Relaxed crystal structures

Mn2CrTaO6 (R3), relaxed in r2SCAN+U:
{"group": "R3", "cell": {"a": 5.253, "c": 13.74}, "sites": [["Mn", "3a", 0, 0, 0.28], ["Mn", "3a", 0, 0, 0.7729], ["Cr", "3a", 0, 0, 0.9957], ["Ta", "3a", 0, 0, 0.4976], ["O", "9b", 0.0588, 0.3453, 0.0715], ["O", "9b", 0.6574, 0.9428, 0.5715]]}

Co2CrTaO6 (R3), relaxed in r2SCAN+U:
{"group": "R3", "cell": {"a": 5.141, "c": 13.775}, "sites": [["Co", "3a", 0, 0, 0.286], ["Co", "3a", 0, 0, 0.7824], ["Cr", "3a", 0, 0, 0.9932], ["Ta", "3a", 0, 0, 0.4954], ["O", "9b", 0.045, 0.349, 0.0668], ["O", "9b", 0.6538, 0.9569, 0.567]]}

Mn2CrTaO6 (R3), relaxed in r2SCAN+U:
{"group": "R3", "cell": {"a": 5.195, "c": 14.441}, "sites": [["Mn", "3a", 0, 0, 0.36], ["Mn", "3a", 0, 0, 0.6361], ["Cr", "3a", 0, 0, 0.1522], ["Ta", "3a", 0, 0, 0.8424], ["O", "9b", 0.3173, 0.0249, 0.2399], ["O", "9b", 0.6862, 0.9753, 0.7521]]}

Mn2CrTaO6 (R3), relaxed in PBE+U:
{"group": "R3", "cell": {"a": 5.253, "c": 14.659}, "sites": [["Mn", "3a", 0, 0, 0.36], ["Mn", "3a", 0, 0, 0.6343], ["Cr", "3a", 0, 0, 0.1518], ["Ta", "3a", 0, 0, 0.8408], ["O", "9b", 0.3189, 0.027, 0.2385], ["O", "9b", 0.6868, 0.9753, 0.752]]}

Co2CrTaO6 (R3), relaxed in r2SCAN+U:
{"group": "R3", "cell": {"a": 5.127, "c": 14.013}, "sites": [["Co", "3a", 0, 0, 0.355], ["Co", "3a", 0, 0, 0.6377], ["Cr", "3a", 0, 0, 0.1489], ["Ta", "3a", 0, 0, 0.8437], ["O", "9b", 0.3141, 0.016, 0.2411], ["O", "9b", 0.6887, 0.985, 0.7492]]}

Mn2CrNbO6 (R3), relaxed in r2SCAN+U:
{"group": "R3", "cell": {"a": 5.193, "c": 14.402}, "sites": [["Mn", "3a", 0, 0, 0.36], ["Mn", "3a", 0, 0, 0.637], ["Cr", "3a", 0, 0, 0.1505], ["Nb", "3a", 0, 0, 0.8435], ["O", "9b", 0.3161, 0.0228, 0.2388], ["O", "9b", 0.6859, 0.9747, 0.7506]]}
